Relaxed structures: P-3m1 BaMg2P2(0001) on Fm-3m Mg2Ge(111)

7 cells of BaMg2P2(0001) on 7 of Mg2Ge(111), with [4-510] along [2-31]; the film is strained by +3.1% and +3.1% in the plane and −1.6% along its normal. The learned potential PET-MAD placed the film on the substrate, for up to three pairs of terminations. DFT then relaxed up to 6 Å on each side of the interface, with the rest of the substrate held and the rest of the film rigid, and the same atoms of each slab alone.

The interface (21 Ba, 49 Ge, 140 Mg and 42 P atoms), relaxed in r2SCAN+rVV10:
252
Lattice="-2.2424 11.6519 0 -8.9696 -7.7679 0 0 0 60.48" pbc="T T F"
Mg -8.97 -5.177 7.287
Mg -6.728 -1.293 7.287
Mg -2.243 -1.293 7.287
Mg -8.97 2.59 7.287
Mg -4.485 2.59 7.287
Mg -6.728 6.474 7.287
Mg -2.243 6.474 7.287
Ge -6.729 -3.884 7.99
Ge -8.971 0 7.99
Ge -4.486 0 7.99
Ge -0.002 0 7.99
Ge -6.729 3.884 7.99
Ge -2.244 3.884 7.99
Ge -4.486 7.768 7.99
Mg -8.969 -2.589 8.988
Mg -4.484 -2.589 8.988
Mg -6.726 1.295 8.988
Mg -2.242 1.295 8.988
Mg -8.969 5.179 8.988
Mg -4.484 5.179 8.988
Mg -2.242 9.063 8.988
Mg -6.726 -3.884 10.787
Mg -8.968 0 10.787
Mg -4.484 0 10.787
Mg -11.211 3.884 10.787
Mg -6.726 3.884 10.787
Mg -2.241 3.884 10.787
Mg -4.484 7.768 10.787
Ge -8.97 -2.589 11.728
Ge -4.485 -2.589 11.728
Ge -6.727 1.295 11.728
Ge -2.242 1.295 11.728
Ge -8.97 5.179 11.728
Ge -4.485 5.179 11.728
Ge -2.242 9.063 11.728
Mg -8.97 -5.179 12.627
Mg -6.727 -1.295 12.627
Mg -2.242 -1.295 12.627
Mg -8.97 2.589 12.627
Mg -4.485 2.589 12.627
Mg -6.727 6.473 12.627
Mg -2.242 6.473 12.627
Mg -8.97 -2.589 14.458
Mg -4.485 -2.589 14.458
Mg -6.727 1.295 14.458
Mg -2.242 1.295 14.458
Mg -8.97 5.179 14.458
Mg -4.485 5.179 14.458
Mg -2.242 9.063 14.458
Ge -8.97 -5.179 15.374
Ge -6.727 -1.295 15.374
Ge -2.242 -1.295 15.374
Ge -8.97 2.589 15.374
Ge -4.485 2.589 15.374
Ge -6.727 6.473 15.374
Ge -2.242 6.473 15.374
Mg -6.727 -3.884 16.289
Mg -8.97 0 16.289
Mg -4.485 0 16.289
Mg 0 0 16.289
Mg -6.727 3.884 16.289
Mg -2.242 3.884 16.289
Mg -4.485 7.768 16.289
Mg -8.97 -5.179 18.12
Mg -6.727 -1.295 18.12
Mg -2.242 -1.295 18.12
Mg -8.97 2.589 18.12
Mg -4.485 2.589 18.12
Mg -6.727 6.473 18.12
Mg -2.242 6.473 18.12
Ge -6.727 -3.884 19.036
Ge -8.97 0 19.036
Ge -4.485 0 19.036
Ge 0 0 19.036
Ge -6.727 3.884 19.036
Ge -2.242 3.884 19.036
Ge -4.485 7.768 19.036
Mg -8.97 -2.589 19.951
Mg -4.485 -2.589 19.951
Mg -6.727 1.295 19.951
Mg -2.242 1.295 19.951
Mg -8.97 5.179 19.951
Mg -4.485 5.179 19.951
Mg -2.242 9.063 19.951
Mg -6.727 -3.884 21.782
Mg -8.97 0 21.782
Mg -4.485 0 21.782
Mg 0 0 21.782
Mg -6.727 3.884 21.782
Mg -2.242 3.884 21.782
Mg -4.485 7.768 21.782
Ge -8.97 -2.589 22.697
Ge -4.485 -2.589 22.697
Ge -6.727 1.295 22.697
Ge -2.242 1.295 22.697
Ge -8.97 5.179 22.697
Ge -4.485 5.179 22.697
Ge -2.242 9.063 22.697
Mg -8.97 -5.179 23.613
Mg -6.727 -1.295 23.613
Mg -2.242 -1.295 23.613
Mg -8.97 2.589 23.613
Mg -4.485 2.589 23.613
Mg -6.727 6.473 23.613
Mg -2.242 6.473 23.613
Mg -8.97 -2.589 25.444
Mg -4.485 -2.589 25.444
Mg -6.727 1.295 25.444
Mg -2.242 1.295 25.444
Mg -8.97 5.179 25.444
Mg -4.485 5.179 25.444
Mg -2.242 9.063 25.444
Ge -4.461 2.608 26.312
Ge -8.927 -5.188 26.362
Ge -6.735 -1.278 26.391
Ge -2.266 -1.312 26.377
Ge -8.961 2.587 26.351
Ge -6.754 6.47 26.363
Ge -2.265 6.468 26.376
Mg -6.686 -3.848 27.327
Mg -9.014 0.016 27.287
Mg -4.499 0.042 27.281
Mg -6.712 3.895 27.255
Mg -2.174 3.86 27.256
Mg -4.559 7.72 27.307
Mg -2.251 11.62 27.273
Mg -4.445 2.591 29.01
Mg -8.836 -5.231 29.094
Mg -2.23 -1.27 29.098
Mg -6.77 -1.246 29.148
Mg -9.009 2.692 29.117
Mg -2.285 6.4 29.129
Mg -6.823 6.391 29.251
Ge -6.655 3.845 29.937
Ge -9.098 -0.007 30.015
Ge -2.058 3.814 29.999
Ge -2.237 11.562 30.039
Ge -4.524 0.179 30.064
Ge -4.584 7.659 30.052
Ge -6.674 -3.84 30.168
Mg -8.887 -2.557 30.938
Mg -4.395 -2.306 30.895
Mg -2.098 1.271 30.866
Mg -7.046 1.376 30.876
Mg -2.382 8.946 30.949
Mg -4.262 4.706 31.068
Mg -7.524 -6.203 31.782
Mg -6.788 4.023 32.538
Mg -5.127 7.214 32.618
Mg -9.279 -0.057 32.785
Mg -4.939 1.124 32.776
Mg -1.632 3.503 32.825
Mg -6.332 -3.204 32.851
Mg -1.852 -1.096 32.95
P -4.394 -1.322 33.529
P -0.64 1.172 33.474
P -7.502 1.726 33.509
P -4.113 3.624 33.524
P -8.747 -2.5 33.598
P -2.937 8.309 33.56
P -7.404 6.278 33.687
Ba -10.369 2.432 35.541
Ba -7.756 -4.947 35.649
Ba -6.962 -0.566 35.648
Ba -2.299 5.743 35.595
Ba -2.891 1.233 35.729
Ba -6.362 3.949 35.828
Ba -5.733 8.373 35.828
P -6.06 -2.875 37.751
P -1.895 -1.21 37.751
P -9.584 -0.101 37.751
P -5.419 1.564 37.751
P -1.255 3.228 37.751
P -8.943 4.338 37.751
P -4.778 6.003 37.751
Mg -8.622 -2.506 38.499
Mg -4.458 -0.842 38.499
Mg -0.293 0.823 38.499
Mg -7.981 1.932 38.499
Mg -3.817 3.597 38.499
Mg -7.341 6.371 38.499
Mg -3.176 8.036 38.499
Mg -6.061 -2.878 40.346
Mg -1.896 -1.213 40.346
Mg -9.584 -0.103 40.346
Mg -5.42 1.561 40.346
Mg -1.256 3.226 40.346
Mg -8.944 4.336 40.346
Mg -4.779 6 40.346
P -8.622 -2.508 41.096
P -4.458 -0.843 41.096
P -0.293 0.821 41.096
P -7.982 1.931 41.096
P -3.817 3.596 41.096
P -7.341 6.37 41.096
P -3.176 8.035 41.096
Ba -7.662 -4.911 43.154
Ba -7.022 -0.472 43.154
Ba -2.857 1.193 43.154
Ba -10.546 2.302 43.154
Ba -6.381 3.967 43.154
Ba -2.217 5.631 43.154
Ba -5.74 8.406 43.154
P -6.06 -2.875 45.21
P -1.895 -1.21 45.21
P -9.584 -0.101 45.21
P -5.419 1.564 45.21
P -1.255 3.228 45.21
P -8.943 4.338 45.21
P -4.778 6.003 45.21
Mg -8.622 -2.506 45.959
Mg -4.458 -0.842 45.959
Mg -0.293 0.823 45.959
Mg -7.981 1.932 45.959
Mg -3.817 3.597 45.959
Mg -7.341 6.371 45.959
Mg -3.176 8.036 45.959
Mg -6.061 -2.878 47.805
Mg -1.896 -1.213 47.805
Mg -9.584 -0.103 47.805
Mg -5.42 1.561 47.805
Mg -1.256 3.226 47.805
Mg -8.944 4.336 47.805
Mg -4.779 6 47.805
P -8.622 -2.508 48.555
P -4.458 -0.843 48.555
P -0.293 0.821 48.555
P -7.982 1.931 48.555
P -3.817 3.596 48.555
P -7.341 6.37 48.555
P -3.176 8.035 48.555
Ba -7.664 -4.912 50.591
Ba -7.023 -0.473 50.591
Ba -2.859 1.192 50.591
Ba -10.547 2.301 50.591
Ba -6.382 3.966 50.591
Ba -2.218 5.63 50.591
Ba -5.742 8.405 50.591
P -6.061 -2.881 52.718
P -1.896 -1.217 52.718
P -9.584 -0.107 52.718
P -5.42 1.558 52.718
P -1.256 3.222 52.718
P -8.944 4.332 52.718
P -4.779 5.997 52.718
Mg -8.625 -2.513 53.227
Mg -4.461 -0.848 53.227
Mg -0.296 0.816 53.227
Mg -7.984 1.926 53.227
Mg -3.82 3.591 53.227
Mg -7.344 6.365 53.227
Mg -3.179 8.03 53.227

The strained slab of P-3m1 BaMg2P2(0001) alone (21 Ba, 42 Mg and 42 P atoms), relaxed in r2SCAN+rVV10:
105
Lattice="-2.2424 11.6519 0 -8.9696 -7.7679 0 0 0 33.6" pbc="T T F"
Mg -6.075 -2.867 6.726
Mg -1.91 -1.203 6.726
Mg -9.599 -0.093 6.726
Mg -5.434 1.572 6.726
Mg -1.27 3.236 6.726
Mg -8.958 4.346 6.726
Mg -4.793 6.01 6.726
P -8.636 -2.498 7.235
P -4.471 -0.834 7.235
P -0.306 0.831 7.235
P -7.995 1.941 7.235
P -3.83 3.605 7.235
P -7.354 6.38 7.235
P -3.19 8.044 7.235
Ba -7.674 -4.901 9.362
Ba -7.033 -0.462 9.362
Ba -2.868 1.202 9.362
Ba -10.557 2.312 9.362
Ba -6.392 3.977 9.362
Ba -2.228 5.641 9.362
Ba -5.752 8.415 9.362
P -6.069 -2.867 11.398
P -1.905 -1.202 11.398
P -9.593 -0.092 11.398
P -5.429 1.572 11.398
P -1.264 3.237 11.398
P -8.952 4.346 11.398
P -4.788 6.011 11.398
Mg -8.632 -2.498 12.147
Mg -4.467 -0.834 12.147
Mg -0.303 0.831 12.147
Mg -7.991 1.941 12.147
Mg -3.826 3.605 12.147
Mg -7.35 6.379 12.147
Mg -3.186 8.044 12.147
Mg -6.07 -2.869 13.993
Mg -1.906 -1.205 13.993
Mg -9.594 -0.095 13.993
Mg -5.429 1.569 13.993
Mg -1.265 3.234 13.993
Mg -8.953 4.344 13.993
Mg -4.789 6.008 13.993
P -8.632 -2.499 14.743
P -4.467 -0.835 14.743
P -0.303 0.83 14.743
P -7.991 1.939 14.743
P -3.827 3.604 14.743
P -7.35 6.378 14.743
P -3.186 8.043 14.743
Ba -7.672 -4.903 16.801
Ba -7.031 -0.464 16.801
Ba -2.867 1.201 16.801
Ba -10.555 2.31 16.801
Ba -6.391 3.975 16.801
Ba -2.226 5.64 16.801
Ba -5.75 8.414 16.801
P -6.069 -2.867 18.857
P -1.905 -1.202 18.857
P -9.593 -0.092 18.857
P -5.429 1.572 18.857
P -1.264 3.237 18.857
P -8.952 4.346 18.857
P -4.788 6.011 18.857
Mg -8.632 -2.498 19.606
Mg -4.467 -0.834 19.606
Mg -0.303 0.831 19.606
Mg -7.991 1.941 19.606
Mg -3.826 3.605 19.606
Mg -7.35 6.379 19.606
Mg -3.186 8.044 19.606
Mg -6.07 -2.869 21.453
Mg -1.906 -1.205 21.453
Mg -9.594 -0.095 21.453
Mg -5.429 1.569 21.453
Mg -1.265 3.234 21.453
Mg -8.953 4.344 21.453
Mg -4.789 6.008 21.453
P -8.632 -2.499 22.203
P -4.467 -0.835 22.203
P -0.303 0.83 22.203
P -7.991 1.939 22.203
P -3.827 3.604 22.203
P -7.35 6.378 22.203
P -3.186 8.043 22.203
Ba -7.673 -4.904 24.238
Ba -7.033 -0.465 24.238
Ba -2.868 1.2 24.238
Ba -10.556 2.31 24.238
Ba -6.392 3.974 24.238
Ba -2.228 5.639 24.238
Ba -5.751 8.413 24.238
P -6.07 -2.873 26.365
P -1.906 -1.208 26.365
P -9.594 -0.099 26.365
P -5.429 1.566 26.365
P -1.265 3.231 26.365
P -8.953 4.34 26.365
P -4.789 6.005 26.365
Mg -8.635 -2.504 26.874
Mg -4.47 -0.84 26.874
Mg -0.306 0.825 26.874
Mg -7.994 1.934 26.874
Mg -3.829 3.599 26.874
Mg -7.353 6.373 26.874
Mg -3.189 8.038 26.874
